Relaxed surfaces of O3Mg4Au2 (P-3m1)

Miller indices refer to the conventional cell with roughly a = 3.0 Å, c = 13.9 Å. A slab's termination, or an adsorbate's site, needn't be the most stable one. Unless it was free, the lattice is the bulk crystal's, which may come from another functional.

A (01-13) slab (10 Au, 20 Mg and 15 O atoms), relaxed in r2SCAN:
45
Lattice="3 0 0 -1.5 16.0082 0 0 0 24.3789" pbc="T T F"
Mg 0 9.021 7.137
Au 1.5 6.743 7.446
O 1.5 10.49 7.385
Mg 0 11.957 7.577
O 1.5 13.406 7.716
Au 0 4.049 7.758
Mg 1.5 1.759 7.935
Mg 0 14.863 7.879
O 0 0.31 7.962
Mg 1.5 10.269 9.47
Au 0 8.005 9.713
O 0 11.737 9.68
Mg 1.5 13.235 9.818
O 0 14.7 9.967
Mg 0 0.189 10.063
Au 1.5 5.416 10.091
O 1.5 1.666 10.197
Mg 0 3.126 10.292
Mg 0 11.574 11.785
O 1.5 13.04 11.925
Au 1.5 9.28 12.001
Mg 0 14.534 12.064
O 0 0 12.189
Mg 1.5 1.475 12.315
Au 0 6.728 12.378
O 0 2.969 12.454
Mg 1.5 4.434 12.594
Mg 1.5 12.882 14.087
O 0 14.342 14.182
Au 0 10.592 14.287
Mg 1.5 15.819 14.316
O 1.5 1.308 14.412
Mg 0 2.773 14.561
O 1.5 4.271 14.698
Au 1.5 8.004 14.666
Mg 0 5.739 14.909
Mg 0 14.249 16.444
O 1.5 15.698 16.417
Mg 1.5 1.145 16.5
Au 1.5 11.959 16.621
O 0 2.602 16.663
Mg 1.5 4.051 16.802
Au 0 9.265 16.933
O 0 5.518 16.993
Mg 1.5 6.988 17.242

A (01-15) slab (12 Au, 24 Mg and 18 O atoms), relaxed in r2SCAN with the first 24 atoms held:
54
Lattice="3 0 0 -1.5 19.0856 0 0 0 26.5941" pbc="T T F"
O 1.5 16.134 10.82
Au 1.5 8.342 10.967
Mg 0 14.641 11.025
Mg 0 6.213 11.763
Au 1.5 12.512 11.821
O 1.5 4.72 11.968
Mg 0 3.244 12.156
O 1.5 1.768 12.345
Mg 0 0.292 12.535
O 0 17.903 12.723
Au 0 10.11 12.87
Mg 1.5 16.41 12.928
Mg 1.5 7.981 13.666
Au 0 14.281 13.724
O 0 6.488 13.871
Mg 1.5 5.013 14.059
O 0 3.537 14.249
Mg 1.5 2.061 14.438
O 0 0.585 14.626
Au 1.5 11.878 14.774
Mg 0 18.178 14.832
Mg 0 9.749 15.569
Au 1.5 16.049 15.627
O 1.5 8.256 15.774
Au 1.5 4.562 7.232
Mg 0 2.437 7.797
O 1.5 1.074 8.161
Mg 1.5 18.716 8.398
O 0 17.279 8.554
Mg 1.5 15.825 8.763
O 0 14.357 8.937
Au 0 6.526 9.123
Mg 1.5 12.873 9.052
Mg 1.5 4.36 9.837
Au 0 10.757 9.935
O 0 2.934 10.048
Mg 1.5 1.454 10.235
O 1.5 19.069 10.463
Mg 0 17.599 10.638
Mg 0 6.792 15.956
O 1.5 5.321 16.131
Mg 0 3.851 16.359
O 1.5 2.371 16.547
Au 0 13.634 16.659
Mg 0 0.945 16.757
Mg 1.5 11.517 17.542
Au 0 17.865 17.471
O 0 10.033 17.657
Mg 1.5 8.566 17.831
O 0 7.111 18.04
Mg 1.5 5.674 18.197
O 0 4.231 18.433
Mg 1.5 2.868 18.797
Au 0 0.743 19.362

A (0001) slab (2 Au, 4 Mg and 3 O atoms), relaxed in r2SCAN:
9
Lattice="3 0 0 -1.5 2.5981 0 0 0 25.8282" pbc="T T F"
Au 1.5 0.866 7.211
Mg 0 0 9.262
O 0 1.732 10.491
Mg 1.5 0.866 11.703
O 0 0 12.914
Mg 0 1.732 14.125
O 1.5 0.866 15.337
Mg 0 0 16.566
Au 0 1.732 18.617

A (01-12) slab (10 Au, 20 Mg and 15 O atoms), relaxed in r2SCAN:
45
Lattice="3 0 0 0 14.9169 0 0 0 26.5468" pbc="T T F"
Mg 1.5 10.693 7.178
Au 0 8.51 7.296
O 0 12.054 7.693
Mg 1.5 13.464 8.118
O 0 14.855 8.47
Mg 1.5 1.345 8.85
O 0 2.757 9.151
Mg 1.5 4.185 9.342
Au 0 6.458 9.427
Au 1.5 9.171 9.664
Mg 0 11.476 9.713
O 1.5 12.896 10.149
Mg 0 14.355 10.521
O 1.5 0.856 10.887
Mg 0 2.319 11.209
O 1.5 3.757 11.559
Mg 0 5.192 11.852
Au 1.5 7.479 12.038
Au 0 10.097 12.043
Mg 1.5 12.41 12.2
O 0 13.831 12.567
Mg 1.5 0.37 12.933
O 0 1.81 13.273
Mg 1.5 3.25 13.614
O 0 4.706 13.98
Mg 1.5 6.127 14.346
Au 0 8.44 14.504
Au 1.5 11.057 14.509
Mg 0 13.345 14.695
O 1.5 14.78 14.988
Mg 0 1.301 15.338
O 1.5 2.764 15.66
Mg 0 4.182 16.026
O 1.5 5.641 16.398
Mg 0 7.061 16.834
Au 1.5 9.366 16.882
Au 0 12.079 17.12
Mg 1.5 14.352 17.205
O 0 0.863 17.396
Mg 1.5 2.275 17.696
O 0 3.682 18.077
Mg 1.5 5.073 18.429
O 0 6.483 18.854
Au 0 10.026 19.251
Mg 1.5 7.844 19.369

A (01-16) slab (12 Au, 24 Mg and 18 O atoms), relaxed in r2SCAN with the first 26 atoms held:
54
Lattice="3 0 0 0 20.9406 0 0 0 26.9346" pbc="T T F"
Au 1.5 12.586 11.101
Mg 1.5 19.488 11.188
O 0 18.036 11.509
Mg 0 6.307 11.616
Mg 1.5 16.568 11.849
O 1.5 4.839 11.956
Mg 0 3.387 12.277
Au 0 10.289 12.364
O 1.5 1.934 12.6
Au 0 14.52 12.835
Mg 0 0.481 12.923
O 1.5 19.97 13.244
Mg 1.5 8.241 13.35
Mg 0 18.502 13.584
O 0 6.773 13.69
Mg 1.5 5.321 14.012
Au 1.5 12.223 14.099
O 0 3.868 14.335
Au 1.5 16.454 14.57
Mg 1.5 2.415 14.657
O 0 0.963 14.979
Mg 0 10.175 15.085
Mg 1.5 20.436 15.319
O 1.5 8.707 15.425
Mg 0 7.255 15.747
Au 0 14.157 15.834
Au 1.5 4.261 7.253
Mg 0 2.195 8.012
O 1.5 0.863 8.495
Mg 0 20.389 8.857
Au 0 6.371 8.957
O 1.5 18.97 9.148
Mg 0 17.538 9.49
O 1.5 16.092 9.797
Mg 1.5 4.286 9.868
Mg 0 14.628 10.068
O 0 2.883 10.209
Mg 1.5 1.432 10.525
Au 1.5 8.349 10.681
O 0 20.927 10.888
O 1.5 5.816 16.047
Au 0 18.394 16.254
Mg 0 4.37 16.409
O 1.5 2.919 16.726
Mg 1.5 12.115 16.867
Mg 0 1.516 17.067
O 0 10.651 17.138
Mg 1.5 9.205 17.445
O 0 7.772 17.787
Au 1.5 20.372 17.977
Mg 1.5 6.353 18.078
O 0 4.939 18.439
Mg 1.5 3.607 18.922
Au 0 1.541 19.682

A (01-18) slab (16 Au, 32 Mg and 24 O atoms), relaxed in r2SCAN with the first 46 atoms held:
72
Lattice="3 0 0 0 25.0501 0 0 0 30.1527" pbc="T T F"
O 0 0 11.451
Au 0 10.397 11.511
Mg 0 18.7 11.581
O 1.5 4.943 11.861
Mg 1.5 23.656 11.972
Mg 0 3.55 12.38
O 0 22.263 12.491
Mg 1.5 8.506 12.771
Au 1.5 16.808 12.841
O 1.5 2.156 12.901
Au 1.5 12.553 12.961
Mg 1.5 20.856 13.031
O 0 7.099 13.311
Mg 0 0.762 13.422
Mg 1.5 5.705 13.83
O 1.5 24.418 13.942
Mg 0 10.662 14.221
Au 0 18.964 14.292
O 0 4.311 14.351
Au 0 14.709 14.411
Mg 0 23.011 14.482
O 1.5 9.254 14.761
Mg 1.5 2.917 14.872
Mg 0 7.861 15.281
O 0 1.524 15.392
Mg 1.5 12.817 15.671
Au 1.5 21.12 15.742
O 1.5 6.467 15.801
Mg 1.5 0.117 15.932
Au 1.5 16.864 15.861
O 0 11.41 16.211
Mg 0 5.073 16.322
Mg 1.5 10.017 16.731
O 1.5 3.679 16.842
Mg 0 14.973 17.121
Au 0 23.275 17.192
O 0 8.623 17.252
Au 0 19.02 17.311
Mg 0 2.272 17.382
O 1.5 13.566 17.661
Mg 1.5 7.228 17.772
Mg 0 12.172 18.181
O 0 5.835 18.292
Au 1.5 0.381 18.642
Mg 1.5 17.128 18.572
O 1.5 10.778 18.702
Au 1.5 3.716 7.273
Mg 0 1.768 8.291
Au 0 6.057 8.687
O 1.5 0.523 8.967
Mg 0 24.223 9.529
Mg 1.5 4.103 9.852
O 1.5 22.858 10.021
Au 1.5 8.239 10.121
O 0 2.77 10.4
Mg 0 21.487 10.561
Mg 1.5 1.374 10.899
O 1.5 20.101 11.076
Mg 0 6.323 11.324
Mg 1.5 4.455 18.828
O 0 15.728 19.077
Mg 0 9.404 19.254
Mg 1.5 14.341 19.592
O 1.5 8.009 19.753
Au 0 2.539 20.032
O 0 12.97 20.131
Mg 0 6.676 20.301
Mg 1.5 11.605 20.624
O 0 10.255 21.186
Au 1.5 4.721 21.465
Mg 1.5 9.011 21.862
Au 0 7.062 22.879

A (01-17) slab (14 Au, 28 Mg and 21 O atoms), relaxed in r2SCAN with the first 35 atoms held:
63
Lattice="3 0 0 -1.5 22.9403 0 0 0 28.7219" pbc="T T F"
Mg 0 6.346 11.465
Mg 0 21.516 11.625
O 1.5 4.907 11.915
Au 0 10.373 11.911
Au 0 14.627 12.061
O 1.5 20.093 12.056
Mg 0 3.484 12.346
Mg 0 18.654 12.506
O 1.5 2.06 12.777
Mg 1.5 8.405 13.049
Mg 0 0.635 13.209
O 0 6.967 13.499
Au 1.5 12.432 13.494
Au 1.5 16.687 13.644
O 0 22.152 13.64
Mg 1.5 5.544 13.929
Mg 1.5 20.714 14.09
O 0 4.119 14.361
Mg 0 10.465 14.632
Mg 1.5 2.695 14.793
O 1.5 9.027 15.082
Au 0 14.492 15.078
O 0 1.272 15.223
Au 0 18.747 15.228
Mg 0 7.603 15.513
Mg 0 22.774 15.673
O 1.5 6.179 15.945
Mg 1.5 12.525 16.216
Mg 0 4.755 16.376
O 0 11.086 16.666
Au 1.5 16.552 16.661
O 1.5 3.331 16.807
Au 1.5 20.806 16.811
Mg 1.5 9.663 17.096
Mg 0 1.893 17.257
Au 1.5 4.016 7.288
Mg 0 1.988 8.179
O 1.5 0.693 8.765
Au 0 6.227 8.81
Mg 1.5 22.246 9.231
O 0 20.853 9.629
Mg 1.5 4.208 9.883
Mg 1.5 19.447 10.078
O 0 2.832 10.326
Au 1.5 8.308 10.371
O 0 18.029 10.493
Mg 1.5 1.406 10.744
Mg 1.5 16.589 10.874
O 1.5 22.932 11.219
O 0 8.247 17.503
Mg 0 14.59 17.848
Mg 1.5 6.832 17.978
O 1.5 13.15 18.229
O 0 5.407 18.396
Au 0 22.871 18.351
Mg 0 11.732 18.644
Mg 1.5 4.031 18.839
O 1.5 10.326 19.092
Mg 0 8.933 19.491
Au 0 2.011 19.911
O 1.5 7.545 19.957
Mg 0 6.251 20.543
Au 1.5 4.222 21.434

A (01-11) slab (8 Au, 16 Mg and 12 O atoms), relaxed in r2SCAN:
36
Lattice="3 0 0 -1.5 14.2219 0 0 0 26.6923" pbc="T T F"
Au 0 8.672 7.317
Mg 1.5 10.786 7.646
O 0 12 8.363
Mg 1.5 13.314 9.027
O 1.5 0.394 9.589
Au 1.5 8.839 9.774
Mg 0 1.717 10.185
Mg 0 11.075 10.288
O 1.5 3.066 10.704
O 1.5 12.395 10.924
Mg 0 4.435 11.127
Mg 0 13.771 11.535
Au 1.5 6.656 11.626
O 0 0.902 12.106
Au 0 9.299 12.327
Mg 1.5 2.296 12.656
Mg 1.5 11.557 12.914
O 0 3.671 13.233
O 0 12.924 13.459
Mg 1.5 5.038 13.778
Mg 0 0.077 14.037
Au 0 7.296 14.365
O 1.5 1.471 14.586
Au 1.5 9.939 15.067
Mg 0 2.824 15.158
Mg 0 12.16 15.565
O 1.5 4.2 15.768
O 1.5 13.529 15.988
Mg 0 5.52 16.404
Mg 1.5 0.656 16.507
Au 1.5 7.756 16.919
O 0 1.979 17.104
Mg 1.5 3.281 17.665
O 0 4.595 18.329
Mg 1.5 5.809 19.046
Au 0 7.923 19.375
